Relaxed structures from a DFT study of one Ne atom in hydrogenated amorphous silicon nitride (SiN:H) with 20% H (modelled as Si44N62H26)

They can include metastable forms, forms that only their symmetry keeps from distorting, and reference structures, such as a clean host or a free molecule. Many lattices were held, and may come from another functional. Learned potentials proposed many of the starting structures, and made any amorphous part.

A cell of the film with one added Ne (26 H, 62 N, 1 Ne and 44 Si atoms), relaxed in r2SCAN+rVV10:
133
Lattice="11.4759 -0.229 0.0506 -0.2291 11.1888 0.0693 0.0506 0.0698 11.2441" pbc="T T T"
N 0.891 3.973 0.115
Si 1.267 8.441 0.078
N 10.541 1.555 0.309
H 2.911 1.763 0.275
Si 6.814 8.45 0.336
N 8.274 9.405 0.337
N 1.105 6.794 0.514
N 5.547 9.637 0.543
H 0.172 9.275 0.614
H 8.764 3.956 0.714
N 2.809 8.967 0.704
N 9.766 4.13 0.831
N 2.581 1.917 1.225
H 6.103 6.585 1.444
Si 1.489 3.234 1.544
H 5.023 1.115 1.68
N 6.619 7.428 1.679
Si 10.387 1.198 1.95
Si 8.783 9.701 2.03
Si 1.235 6.272 2.141
N 4.642 0.348 2.242
Si 5.483 10.125 2.253
N 1.969 4.692 2.364
Si 9.877 4.869 2.389
Si 2.83 8.987 2.442
N 10.263 10.641 2.362
Si 2.927 0.762 2.475
H 9.067 1.593 2.5
N 0.199 2.393 2.505
N 8.269 5.553 2.708
N 11.067 6.124 2.72
N 9.06 8.184 2.766
N 1.809 10.421 2.787
H 4.85 6.303 2.913
Si 7.717 7.152 2.921
N 7.192 10.195 2.87
H 2.726 4.656 3.042
N 2.198 7.447 2.977
N 4.487 8.961 3.088
Si 0.14 10.422 3.447
Si 10.312 7.398 3.655
N 2.456 1.821 3.791
Si 5.134 7.455 3.8
Si 0.779 2.033 4.044
N 9.738 3.988 3.958
H 4.71 0.778 4.245
Si 8.531 5.152 4.34
N 6.775 7.343 4.416
N 11.177 8.718 4.356
H 7.296 1.685 4.519
N 0.364 0.449 4.64
Si 2.531 7.232 4.635
Si 7.42 10.606 4.597
N 6.831 0.849 4.866
N 9.488 6.523 4.896
N 9.213 -0.065 4.982
H 9.721 10.432 5.056
N 4.373 0.776 5.21
H 5.421 4.838 5.212
H 7.405 4.777 5.168
N 4.156 7.079 5.152
N 0.462 3.249 5.254
N 1.745 5.868 5.319
Si 3.051 1.732 5.383
N 2.064 8.721 5.357
Si 10.278 3.575 5.528
N 3.278 3.394 5.794
Si 1.769 4.221 5.829
Si 0.456 8.81 5.885
H 2.752 9.073 6.016
N 6.995 9.547 5.953
N 8.911 2.643 6.092
Si 7.091 7.834 6.117
Si 5.723 1.114 6.152
Si 9.206 0.978 6.35
Si 4.817 4.014 6.273
Si 0.573 0.388 6.369
Si 9.906 6.416 6.539
N 2.04 1.175 6.642
N 5.978 2.774 6.628
Si 4.325 6.797 6.832
N -0.041 7.406 6.779
N 10.317 4.738 6.884
Si 1.374 6.46 6.908
Si 7.618 3.29 7.108
H 7.502 4.755 7.135
N 8.439 7.158 7.064
N 0.334 9.987 7.081
N 10.71 0.895 7.178
N 5.783 7.557 7.34
N 5.496 -0.004 7.506
N 7.96 0.615 7.452
N 1.428 4.744 7.536
N 4.314 5.16 7.483
N 2.784 7.308 7.497
Si 6.801 10.381 7.48
H 2.259 1.478 7.587
H 8.214 7.161 8.059
Si 11.187 4.297 8.373
Si 2.977 4.796 8.55
H 4.358 1.97 8.692
N 7.962 2.907 8.757
Si 0.22 9.733 8.812
Si 10.783 1.066 8.884
N 7.176 9.453 8.897
Si 5.04 0.709 9.031
Si 5.962 8.148 8.966
Si 7.912 1.244 9.076
H 3.102 3.451 9.124
N 10.889 2.786 9.229
Si 2.809 7.643 9.159
N 0.596 0.208 9.307
N 10.125 8.96 9.388
H 7.689 3.592 9.453
H 10.077 7.946 9.535
N 9.298 0.357 9.622
N 11.236 5.424 9.58
N 4.322 8.398 9.586
N 1.438 8.675 9.585
N 2.612 5.969 9.752
H 2.77 11.106 9.82
Si 8.723 9.836 9.891
N 6.493 0.926 9.962
N 3.736 11.065 10.153
H 0.771 0.301 10.311
N 6.769 7.368 10.267
Si 1.075 5.63 10.578
H 6.39 6.481 10.592
H 6.536 0.249 10.73
Si 4.118 9.558 10.901
H 9.945 1.057 10.986
Si 10.856 3.234 10.971
Ne 5.29 4.031 10.988

A cell of the film with one added Ne (26 H, 62 N, 1 Ne and 44 Si atoms), relaxed in r2SCAN+rVV10:
133
Lattice="11.4759 -0.229 0.0506 -0.2291 11.1888 0.0693 0.0506 0.0698 11.2441" pbc="T T T"
N 0.891 3.974 0.116
Si 1.268 8.442 0.079
N 10.541 1.556 0.31
H 2.911 1.764 0.275
Si 6.815 8.45 0.336
N 8.276 9.406 0.338
N 1.105 6.795 0.516
N 5.548 9.637 0.542
H 0.173 9.276 0.615
H 8.766 3.954 0.717
N 2.81 8.967 0.704
N 9.767 4.131 0.832
N 2.58 1.917 1.225
H 6.093 6.592 1.449
Si 1.49 3.234 1.545
H 5.02 1.109 1.668
N 6.62 7.429 1.679
Si 10.387 1.199 1.951
Si 8.784 9.702 2.031
Si 1.236 6.273 2.142
N 4.641 0.346 2.238
Si 5.484 10.125 2.253
N 1.969 4.693 2.365
Si 9.877 4.87 2.39
Si 2.831 8.988 2.442
N 10.264 10.642 2.363
Si 2.928 0.762 2.475
H 9.068 1.595 2.502
N 0.2 2.393 2.506
N 8.27 5.554 2.708
N 11.068 6.125 2.721
N 9.061 8.185 2.766
N 1.809 10.421 2.788
Ne 5.591 3.412 2.859
H 4.849 6.306 2.914
Si 7.717 7.152 2.921
N 7.193 10.196 2.87
H 2.728 4.656 3.043
N 2.199 7.448 2.978
N 4.488 8.961 3.088
Si 0.141 10.423 3.448
Si 10.312 7.398 3.656
N 2.458 1.822 3.791
Si 5.134 7.456 3.802
Si 0.781 2.034 4.045
N 9.738 3.987 3.959
H 4.714 0.783 4.243
Si 8.531 5.151 4.34
N 6.776 7.342 4.417
N 11.177 8.718 4.357
H 7.301 1.687 4.519
N 0.366 0.45 4.641
Si 2.532 7.233 4.636
Si 7.421 10.607 4.596
N 6.833 0.851 4.865
N 9.488 6.523 4.897
N 9.215 -0.065 4.982
H 9.721 10.431 5.057
N 4.376 0.777 5.208
H 5.426 4.849 5.223
H 7.404 4.774 5.165
N 4.157 7.081 5.154
N 0.464 3.25 5.254
N 1.746 5.869 5.32
Si 3.054 1.734 5.382
N 2.065 8.722 5.358
Si 10.28 3.576 5.528
N 3.281 3.396 5.793
Si 1.772 4.222 5.83
Si 0.457 8.811 5.886
H 2.753 9.074 6.016
N 6.996 9.547 5.952
N 8.914 2.644 6.093
Si 7.092 7.834 6.117
Si 5.725 1.115 6.151
Si 9.208 0.978 6.35
Si 4.82 4.017 6.276
Si 0.575 0.389 6.37
Si 9.907 6.416 6.539
N 2.043 1.175 6.641
N 5.981 2.775 6.627
Si 4.326 6.798 6.834
N -0.04 7.406 6.78
N 10.319 4.739 6.885
Si 1.375 6.461 6.909
Si 7.62 3.292 7.107
H 7.505 4.756 7.133
N 8.44 7.16 7.064
N 0.336 9.988 7.082
N 10.712 0.895 7.178
N 5.784 7.558 7.34
N 5.497 -0.003 7.504
N 7.962 0.615 7.451
N 1.43 4.744 7.538
N 4.314 5.161 7.486
N 2.785 7.309 7.498
Si 6.802 10.382 7.479
H 2.263 1.477 7.587
H 8.216 7.166 8.059
Si 11.188 4.297 8.374
Si 2.978 4.797 8.553
H 4.356 1.967 8.687
N 7.965 2.908 8.757
Si 0.22 9.734 8.812
Si 10.784 1.066 8.884
N 7.176 9.455 8.897
Si 5.04 0.709 9.029
Si 5.963 8.149 8.966
Si 7.912 1.245 9.074
H 3.108 3.454 9.132
N 10.89 2.786 9.229
Si 2.809 7.644 9.16
N 0.597 0.209 9.307
N 10.125 8.961 9.389
H 7.675 3.586 9.453
H 10.078 7.947 9.536
N 9.299 0.359 9.623
N 11.236 5.424 9.581
N 4.322 8.398 9.586
N 1.438 8.676 9.586
N 2.612 5.971 9.754
H 2.771 11.107 9.82
Si 8.723 9.837 9.892
N 6.492 0.929 9.96
N 3.737 11.065 10.152
H 0.772 0.302 10.312
N 6.772 7.37 10.267
Si 1.075 5.631 10.58
H 6.397 6.48 10.592
H 6.535 0.253 10.729
Si 4.119 9.559 10.901
H 9.945 1.058 10.987
Si 10.857 3.235 10.971

A cell of the film with one added Ne (26 H, 62 N, 1 Ne and 44 Si atoms), relaxed in r2SCAN+rVV10:
133
Lattice="11.4759 -0.229 0.0506 -0.2291 11.1888 0.0693 0.0506 0.0698 11.2441" pbc="T T T"
N 0.897 3.972 0.122
Si 1.274 8.439 0.085
N 10.548 1.553 0.316
H 2.916 1.76 0.281
Si 6.821 8.447 0.342
N 8.281 9.403 0.343
N 1.111 6.792 0.522
N 5.554 9.634 0.549
H 0.179 9.273 0.621
H 8.771 3.957 0.718
N 2.816 8.964 0.71
N 9.772 4.128 0.837
N 2.587 1.915 1.232
H 6.101 6.588 1.453
Si 1.495 3.231 1.55
H 5.029 1.111 1.683
N 6.626 7.425 1.684
Si 10.393 1.195 1.957
Si 8.79 9.698 2.037
Si 1.241 6.27 2.148
N 4.648 0.345 2.247
Si 5.49 10.123 2.26
N 1.975 4.69 2.37
Si 9.883 4.866 2.396
Si 2.837 8.985 2.448
N 10.27 10.639 2.369
Si 2.934 0.759 2.482
H 9.074 1.591 2.507
N 0.206 2.39 2.512
N 8.275 5.55 2.715
N 11.073 6.121 2.727
N 9.066 8.181 2.771
N 1.816 10.418 2.793
H 4.857 6.301 2.919
Si 7.723 7.148 2.926
N 7.199 10.193 2.876
H 2.735 4.654 3.047
N 2.205 7.445 2.984
N 4.494 8.958 3.094
Si 0.147 10.42 3.454
Si 10.318 7.395 3.662
N 2.463 1.818 3.798
Si 5.14 7.453 3.807
N 9.743 3.985 3.966
Si 0.786 2.031 4.051
H 4.72 0.779 4.251
Si 8.537 5.149 4.347
N 6.782 7.34 4.423
N 11.183 8.715 4.362
H 7.308 1.685 4.528
N 0.371 0.446 4.647
Si 2.538 7.23 4.642
Si 7.427 10.605 4.603
N 6.839 0.849 4.872
N 9.494 6.52 4.903
N 9.22 -0.066 4.988
H 9.727 10.43 5.062
N 4.382 0.774 5.216
H 5.428 4.837 5.218
H 7.411 4.774 5.175
N 4.163 7.077 5.159
N 0.469 3.246 5.261
N 1.752 5.865 5.326
Si 3.059 1.73 5.389
N 2.071 8.718 5.363
Si 10.286 3.573 5.535
N 3.285 3.391 5.801
Si 1.777 4.218 5.836
Si 0.463 8.807 5.892
H 2.759 9.071 6.022
N 7.002 9.545 5.958
N 8.919 2.642 6.101
Si 7.098 7.832 6.123
Si 5.731 1.113 6.158
Si 4.825 4.012 6.28
Si 0.58 0.385 6.376
Si 9.213 0.976 6.357
Si 9.913 6.414 6.545
N 2.049 1.171 6.648
N 5.986 2.773 6.635
Si 4.332 6.795 6.839
N -0.034 7.404 6.785
N 10.325 4.737 6.891
Si 1.381 6.458 6.915
Si 7.625 3.29 7.115
H 7.509 4.754 7.142
N 8.446 7.157 7.07
N 0.342 9.984 7.088
N 10.718 0.892 7.185
N 5.79 7.556 7.346
N 5.504 -0.004 7.512
N 7.969 0.612 7.459
N 1.437 4.741 7.544
N 4.321 5.158 7.49
N 2.791 7.306 7.504
Si 6.808 10.379 7.486
H 2.268 1.472 7.594
H 8.222 7.163 8.065
Si 11.194 4.295 8.38
Si 2.986 4.795 8.558
H 4.365 1.968 8.697
N 7.968 2.906 8.765
Si 0.226 9.731 8.819
Si 10.79 1.063 8.891
N 7.182 9.452 8.903
Si 5.047 0.707 9.037
Si 5.969 8.147 8.972
Si 7.918 1.242 9.082
H 3.115 3.452 9.137
N 10.896 2.783 9.235
Si 2.816 7.641 9.166
N 0.603 0.206 9.314
N 10.132 8.958 9.395
H 7.669 3.581 9.461
H 10.084 7.944 9.543
N 9.305 0.356 9.629
N 11.243 5.421 9.587
N 4.329 8.396 9.592
N 1.444 8.673 9.592
N 2.619 5.968 9.76
H 2.777 11.104 9.826
Si 8.729 9.835 9.898
N 6.499 0.926 9.969
N 3.743 11.063 10.159
H 0.778 0.299 10.318
N 6.776 7.367 10.272
Si 1.081 5.628 10.585
H 6.398 6.479 10.598
H 6.542 0.249 10.736
Si 4.125 9.556 10.908
H 9.952 1.055 10.993
Si 10.862 3.233 10.977
Ne 5.371 4.225 11.119

A cell of the film with one added Ne (26 H, 62 N, 1 Ne and 44 Si atoms), relaxed in r2SCAN+rVV10:
133
Lattice="11.4759 -0.229 0.0506 -0.2291 11.1888 0.0693 0.0506 0.0698 11.2441" pbc="T T T"
N 0.902 3.923 0.111
Si 1.245 8.382 0.086
N 10.473 1.562 0.314
H 2.995 1.804 0.342
Si 6.798 8.442 0.335
N 8.256 9.401 0.334
Ne 1.138 0.004 0.478
N 1.129 6.735 0.516
N 5.525 9.624 0.545
H 8.775 3.911 0.733
N 2.778 8.953 0.71
H 0.099 9.102 0.664
N 9.771 4.126 0.833
N 2.671 1.968 1.293
H 6.072 6.586 1.446
Si 1.499 3.22 1.559
H 5.047 1.117 1.739
N 6.603 7.42 1.677
Si 10.362 1.192 1.955
Si 8.772 9.691 2.028
Si 1.227 6.253 2.151
N 4.655 0.338 2.276
Si 5.474 10.106 2.258
N 1.945 4.677 2.393
Si 9.867 4.865 2.386
N 10.248 10.631 2.363
Si 2.952 0.767 2.524
H 9.066 1.595 2.55
N 0.209 2.355 2.492
Si 2.816 8.977 2.451
N 8.257 5.543 2.703
N 11.054 6.121 2.711
N 9.043 8.172 2.759
N 1.827 10.417 2.835
H 4.84 6.285 2.914
Si 7.701 7.139 2.917
N 7.177 10.179 2.865
H 2.724 4.643 3.046
N 2.186 7.435 2.98
N 4.475 8.942 3.087
Si 0.134 10.413 3.451
Si 10.295 7.387 3.647
N 2.442 1.811 3.827
Si 5.121 7.439 3.8
Si 0.764 2.015 4.048
N 9.729 3.981 3.954
H 4.683 0.748 4.276
Si 8.518 5.14 4.335
N 11.165 8.701 4.342
N 6.763 7.329 4.415
H 7.223 1.666 4.479
N 0.338 0.436 4.639
Si 2.52 7.216 4.636
Si 7.393 10.588 4.588
N 6.798 0.826 4.866
N 9.475 6.512 4.892
N 9.181 -0.069 4.957
H 9.704 10.444 5.033
N 4.346 0.754 5.241
H 5.391 4.806 5.191
H 7.391 4.77 5.162
N 4.145 7.066 5.152
N 0.44 3.235 5.252
N 1.736 5.85 5.316
Si 3.024 1.711 5.417
N 2.046 8.697 5.363
Si 10.257 3.563 5.526
N 3.253 3.372 5.822
Si 1.748 4.204 5.828
Si 0.432 8.785 5.87
H 2.728 9.056 6.024
N 6.979 9.533 5.951
N 8.87 2.646 6.072
Si 7.077 7.82 6.115
Si 5.705 1.095 6.166
Si 9.155 0.978 6.316
Si 4.797 3.996 6.27
Si 0.531 0.37 6.37
Si 9.889 6.399 6.536
N 5.955 2.758 6.633
N 2.001 1.151 6.657
Si 4.313 6.786 6.832
N -0.055 7.383 6.775
N 10.297 4.722 6.888
Si 1.363 6.447 6.902
N 10.655 0.896 7.134
Si 7.591 3.287 7.103
H 7.467 4.751 7.134
N 8.425 7.146 7.061
N 0.278 9.959 7.055
N 5.769 7.548 7.34
N 7.922 0.613 7.437
N 5.473 -0.031 7.514
N 1.411 4.733 7.533
N 4.305 5.15 7.475
N 2.771 7.296 7.497
Si 6.781 10.365 7.479
H 2.202 1.452 7.606
H 8.202 7.153 8.057
Si 11.175 4.278 8.372
Si 2.968 4.778 8.536
H 4.34 1.945 8.69
N 7.948 2.898 8.749
Si 10.742 1.062 8.834
Si 0.198 9.718 8.789
N 7.161 9.443 8.896
Si 5.025 0.689 9.035
Si 5.945 8.138 8.966
Si 7.889 1.236 9.065
H 3.096 3.432 9.11
N 0.578 0.222 9.163
N 10.88 2.765 9.219
Si 2.792 7.624 9.159
N 10.113 8.957 9.397
H 7.697 3.586 9.45
N 9.279 0.346 9.597
N 11.229 5.379 9.603
H 10.073 7.947 9.57
N 4.302 8.38 9.591
N 1.415 8.663 9.591
N 2.606 5.945 9.742
H 2.781 11.01 9.737
Si 8.706 9.83 9.888
H 1.019 0.465 10.035
N 6.476 0.918 9.964
N 3.715 11.041 10.151
N 6.754 7.36 10.267
Si 1.085 5.58 10.582
H 6.375 6.472 10.592
H 6.526 0.24 10.73
Si 4.096 9.536 10.909
H 9.924 1.038 10.971
Si 10.848 3.222 10.965

A cell of the film with one added Ne (26 H, 62 N, 1 Ne and 44 Si atoms), relaxed in r2SCAN+rVV10:
133
Lattice="11.4759 -0.229 0.0506 -0.2291 11.1888 0.0693 0.0506 0.0698 11.2441" pbc="T T T"
N 0.906 3.988 0.117
Ne 9.516 6.856 0.149
Si 1.273 8.455 0.079
N 10.576 1.551 0.306
H 2.919 1.778 0.279
Si 6.818 8.477 0.336
N 8.275 9.44 0.339
N 1.116 6.808 0.517
N 5.549 9.658 0.546
H 0.173 9.283 0.615
N 2.813 8.986 0.704
H 8.783 3.9 0.752
N 9.78 4.107 0.852
N 2.59 1.932 1.229
H 6.095 6.62 1.449
Si 1.5 3.249 1.548
H 5.029 1.132 1.684
N 6.632 7.451 1.677
Si 10.402 1.209 1.949
Si 8.788 9.721 2.034
Si 1.243 6.287 2.143
N 4.649 0.366 2.247
Si 5.489 10.144 2.257
N 1.977 4.708 2.369
Si 9.887 4.873 2.399
Si 2.836 9.004 2.443
N 10.272 10.655 2.368
Si 2.935 0.778 2.479
H 9.077 1.607 2.483
N 0.208 2.408 2.509
N 8.28 5.569 2.71
N 11.074 6.136 2.721
N 9.066 8.204 2.77
N 1.817 10.437 2.791
H 4.861 6.322 2.913
Si 7.725 7.168 2.922
N 7.198 10.214 2.873
H 2.736 4.673 3.046
N 2.206 7.463 2.978
N 4.493 8.977 3.089
Si 0.148 10.437 3.451
Si 10.319 7.413 3.656
N 2.464 1.838 3.795
Si 5.141 7.473 3.803
Si 0.787 2.049 4.048
N 9.743 4.002 3.967
H 4.72 0.798 4.247
Si 8.538 5.17 4.344
N 6.783 7.359 4.418
N 11.185 8.732 4.358
H 7.309 1.705 4.525
N 0.373 0.465 4.643
Si 2.538 7.248 4.636
Si 7.428 10.625 4.598
N 6.84 0.869 4.869
N 9.497 6.54 4.899
N 9.221 -0.044 4.983
H 9.73 10.453 5.055
N 4.383 0.794 5.212
H 7.412 4.795 5.171
H 5.431 4.856 5.21
N 4.164 7.094 5.153
N 0.471 3.265 5.258
N 1.751 5.885 5.322
Si 3.061 1.75 5.385
N 2.074 8.737 5.357
Si 10.288 3.592 5.535
N 3.288 3.412 5.794
Si 1.779 4.238 5.831
Si 0.466 8.826 5.887
H 2.761 9.089 6.016
N 7.005 9.565 5.955
N 8.921 2.661 6.099
Si 7.099 7.852 6.119
Si 5.731 1.133 6.154
Si 4.827 4.033 6.273
Si 0.584 0.405 6.371
Si 9.215 0.996 6.353
Si 9.915 6.433 6.542
N 2.05 1.194 6.644
N 5.987 2.793 6.63
Si 4.333 6.815 6.833
N -0.032 7.424 6.783
N 10.329 4.756 6.889
Si 1.382 6.476 6.912
Si 7.626 3.31 7.111
H 7.51 4.774 7.135
N 8.445 7.172 7.066
N 0.35 10.005 7.081
N 10.72 0.911 7.18
N 5.789 7.579 7.341
N 5.504 0.015 7.506
N 7.97 0.634 7.455
N 1.441 4.759 7.539
N 4.325 5.178 7.483
N 2.792 7.326 7.498
Si 6.809 10.401 7.481
H 2.268 1.497 7.59
H 8.212 7.165 8.059
Si 11.2 4.313 8.377
Si 2.991 4.815 8.552
H 4.365 1.987 8.687
N 7.97 2.929 8.761
Si 0.229 9.756 8.811
Si 10.792 1.084 8.885
N 7.181 9.475 8.899
Si 5.047 0.729 9.031
Si 5.965 8.173 8.966
Si 7.919 1.266 9.077
H 3.121 3.473 9.132
N 10.899 2.802 9.233
Si 2.816 7.663 9.16
N 0.606 0.228 9.308
N 10.127 8.992 9.371
H 7.672 3.604 9.456
H 10.067 7.974 9.462
N 9.305 0.382 9.626
N 11.255 5.442 9.579
N 4.325 8.423 9.584
N 1.441 8.692 9.586
N 2.627 5.988 9.755
H 2.775 11.131 9.821
Si 8.727 9.862 9.891
N 6.498 0.949 9.963
N 3.741 11.088 10.154
H 0.783 0.324 10.312
N 6.769 7.395 10.269
Si 1.09 5.644 10.58
H 6.395 6.506 10.595
H 6.542 0.275 10.733
Si 4.121 9.581 10.902
H 9.973 1.058 10.987
Si 10.875 3.236 10.978

A cell of the film with one added Ne (26 H, 62 N, 1 Ne and 44 Si atoms), relaxed in r2SCAN+rVV10:
133
Lattice="11.0636 -0.2972 -0.3035 -0.2843 11.68 0.162 -0.305 0.1654 11.3436" pbc="T T T"
N 9.339 0.932 0.162
Si 2.92 8.095 0.376
N 4.599 8.728 0.383
N 6.298 4.746 0.591
N 1.023 0.402 0.707
N 1.393 5.241 0.725
N 6.462 0.119 0.808
Si 4.859 1.003 0.914
N 10.384 3.436 0.985
Si 0.957 3.626 0.99
Si 1.728 10.703 1.012
Si 6.759 3.104 1.126
H 9.924 4.329 1.102
H 5.538 5.131 1.159
Si 10.509 8.125 1.225
H 9.156 8.662 1.424
Si 9.582 2.042 1.469
N 3.329 11.52 1.47
H 7.073 9.112 1.669
H 8.983 10.578 1.829
N 2.352 7.457 1.978
N 0.555 9.683 1.995
N 5.495 2.283 2.053
N 1.939 2.716 2.117
N 8.167 2.754 2.127
N 10.637 6.642 2.091
Si 4.937 8.766 2.112
Si 1.149 6.185 2.156
Si 1.192 1.162 2.296
N 6.455 9.421 2.435
H 7.718 5.39 2.511
Si 6.795 11.116 2.471
N 8.458 11.127 2.509
N 10.691 1.23 2.579
H 4.966 7.357 2.586
H 3.76 4.286 3.207
N 3.708 9.501 3.186
Si 3.268 11.202 3.152
N 8.383 5.222 3.271
H 7.833 8.2 3.26
Si 2.409 3.717 3.436
Si 9.506 6.499 3.441
Si 9.822 0.102 3.488
N 1.275 5.052 3.509
N 1.591 11.558 3.486
Si 2.648 8.174 3.575
Si 0.601 10.141 3.639
Si 5.827 1.741 3.698
Si 8.469 3.553 3.707
N 6.747 0.254 3.783
N 4.275 0.756 3.845
N 8.686 7.955 3.774
N 10.292 10.345 4.149
H 3.28 7.155 4.436
N 1.246 8.763 4.445
N 7.208 2.801 4.59
N 10.027 3.465 4.586
N 10.553 6.232 4.767
Si 9.141 9.223 4.815
N 9.22 0.785 4.946
N 2.367 2.752 4.872
Si 0.223 5.01 4.931
Si 3.567 1.532 5.132
Si 7.68 -0.008 5.236
H 6.905 9.417 5.241
H 4.851 3.482 5.28
N 5.018 2.476 5.375
N 7.733 9.987 5.421
Si 9.976 2.149 5.746
Si 0.309 7.916 5.666
N 10.131 8.599 6.061
Si 6.612 2.358 6.166
N 1.259 4.842 6.312
Si 1.834 3.25 6.446
H -0.091 11.542 6.468
N 3.287 0.629 6.551
N 6.856 0.633 6.651
H 2.561 11.392 6.699
H 9.022 2.454 6.846
N 0.466 2.287 6.873
N 1.376 7.509 6.897
H 1.819 9.99 6.851
Ne 8.324 5.87 7.098
H 6.795 3.308 7.265
N 3.264 3.18 7.471
Si 10.157 9.566 7.487
N -0.247 11.427 7.47
Si 1.561 5.977 7.564
H 7.862 9.178 7.643
Si 1.698 8.897 7.827
Si 3.524 1.505 7.987
N 3.267 5.983 8.038
Si 0.548 1.143 8.183
N 8.607 9.523 8.241
H 4.725 9.739 8.241
Si 6.318 0.063 8.33
N 5.159 1.387 8.646
Si 3.692 4.43 8.589
N 3.17 8.719 8.645
H 9.51 1.064 8.748
N 0.312 9.179 8.797
N 5.426 10.101 8.892
N 2.123 1.332 9.023
N 10.464 1.108 9.119
N 0.676 5.753 9.052
H -0.222 6.231 9.085
Si 3.65 7.171 9.229
N 5.273 4.252 9.253
H 3.143 9.429 9.39
N 7.596 0.031 9.531
N 5.292 7.152 9.79
Si 8.221 10.158 9.777
Si 5.333 2.619 9.906
N 2.672 4.212 9.937
H 7.448 5.658 9.898
H 0.141 2.953 10.218
Si 6.016 5.538 10.237
Si 2.377 2.541 10.317
Si 5.533 8.883 10.321
Si 0.035 9.417 10.43
Si 1.699 5.543 10.463
N 9.833 10.357 10.455
N 2.635 6.969 10.61
Si 10.405 0.362 10.703
H 10.568 6.839 10.743
N 7.181 9.136 10.752
N 3.974 2.128 10.933
N 6.723 2.508 10.884
N 10.366 7.814 10.924
Si 7.392 0.904 11.026
N 0.836 2.872 10.966
H 7.679 8.315 11.101
N 1.645 9.677 11.14

A cell of the film with one added Ne (26 H, 62 N, 1 Ne and 44 Si atoms), relaxed in r2SCAN+rVV10:
133
Lattice="11.0636 -0.2972 -0.3035 -0.2843 11.68 0.162 -0.305 0.1654 11.3436" pbc="T T T"
N 9.342 0.936 0.164
Si 2.922 8.098 0.379
N 4.602 8.729 0.388
N 6.303 4.751 0.593
N 1.027 0.405 0.71
N 1.394 5.244 0.727
N 6.463 0.122 0.811
Si 4.861 1.006 0.917
N 10.387 3.439 0.992
Si 0.959 3.629 0.993
Si 1.731 10.705 1.014
Si 6.761 3.107 1.129
H 9.925 4.333 1.102
H 5.55 5.141 1.165
Si 10.511 8.128 1.228
H 9.159 8.666 1.428
Si 9.585 2.045 1.472
N 3.332 11.521 1.474
H 7.075 9.113 1.675
H 8.984 10.583 1.829
N 2.354 7.459 1.981
N 0.559 9.685 1.998
N 5.496 2.287 2.056
N 1.941 2.719 2.12
N 8.168 2.756 2.13
N 10.638 6.645 2.095
Si 4.939 8.767 2.117
Si 1.15 6.188 2.159
Si 1.195 1.165 2.3
N 6.456 9.424 2.439
H 7.724 5.391 2.507
Si 6.796 11.119 2.474
N 8.459 11.13 2.51
N 10.694 1.232 2.581
H 4.97 7.358 2.591
H 3.762 4.292 3.21
N 3.71 9.502 3.192
Si 3.271 11.203 3.156
N 8.386 5.223 3.27
H 7.831 8.199 3.265
Si 2.411 3.721 3.439
Si 9.507 6.502 3.444
Si 9.824 0.104 3.49
N 1.276 5.056 3.512
N 1.593 11.56 3.49
Si 2.648 8.176 3.579
Si 0.603 10.144 3.642
Si 5.829 1.745 3.701
Si 8.471 3.555 3.709
N 6.749 0.258 3.785
N 4.277 0.758 3.847
N 8.685 7.957 3.777
N 10.292 10.347 4.15
H 3.277 7.155 4.439
N 1.246 8.764 4.448
N 7.21 2.804 4.592
N 10.029 3.466 4.588
N 10.552 6.234 4.772
Si 9.141 9.225 4.817
N 9.222 0.787 4.948
N 2.369 2.755 4.874
Si 0.224 5.012 4.934
Si 3.569 1.534 5.134
Si 7.682 -0.005 5.238
Ne 5.718 5.796 5.213
H 6.904 9.424 5.234
H 4.852 3.484 5.283
N 5.02 2.479 5.377
N 7.733 9.99 5.422
Si 9.978 2.151 5.748
Si 0.309 7.918 5.67
N 10.131 8.602 6.064
Si 6.613 2.362 6.168
N 1.261 4.845 6.315
Si 1.837 3.253 6.448
H -0.085 11.544 6.469
N 3.289 0.632 6.553
N 6.858 0.637 6.654
H 2.563 11.395 6.702
H 9.024 2.454 6.847
N 0.469 2.29 6.874
N 1.377 7.512 6.9
H 1.821 9.993 6.853
H 6.797 3.315 7.265
N 3.266 3.183 7.472
Si 10.159 9.571 7.488
N -0.242 11.43 7.47
Si 1.564 5.98 7.567
H 7.864 9.195 7.642
Si 1.699 8.9 7.83
Si 3.526 1.508 7.989
N 3.27 5.986 8.04
Si 0.55 1.146 8.184
N 8.609 9.533 8.243
H 4.725 9.743 8.246
Si 6.32 0.067 8.333
N 5.16 1.391 8.649
Si 3.693 4.432 8.591
N 3.171 8.722 8.648
H 9.512 1.062 8.748
N 0.313 9.182 8.799
N 5.427 10.105 8.895
N 2.125 1.335 9.025
N 10.466 1.109 9.119
N 0.678 5.759 9.055
H -0.213 6.251 9.088
Si 3.652 7.174 9.231
N 5.273 4.255 9.258
H 3.143 9.431 9.395
N 7.598 0.035 9.534
N 5.294 7.155 9.793
Si 8.224 10.164 9.781
Si 5.333 2.622 9.91
N 2.669 4.214 9.937
H 7.448 5.66 9.893
H 0.144 2.968 10.219
Si 6.018 5.541 10.238
Si 2.377 2.543 10.32
Si 5.536 8.886 10.324
Si 0.036 9.421 10.433
Si 1.701 5.548 10.466
N 9.836 10.361 10.459
N 2.639 6.971 10.614
Si 10.409 0.367 10.705
H 10.569 6.842 10.747
N 7.184 9.14 10.755
N 3.974 2.131 10.937
N 6.724 2.511 10.888
N 10.368 7.818 10.927
Si 7.394 0.908 11.029
N 0.834 2.873 10.969
H 7.682 8.32 11.105
N 1.648 9.679 11.142
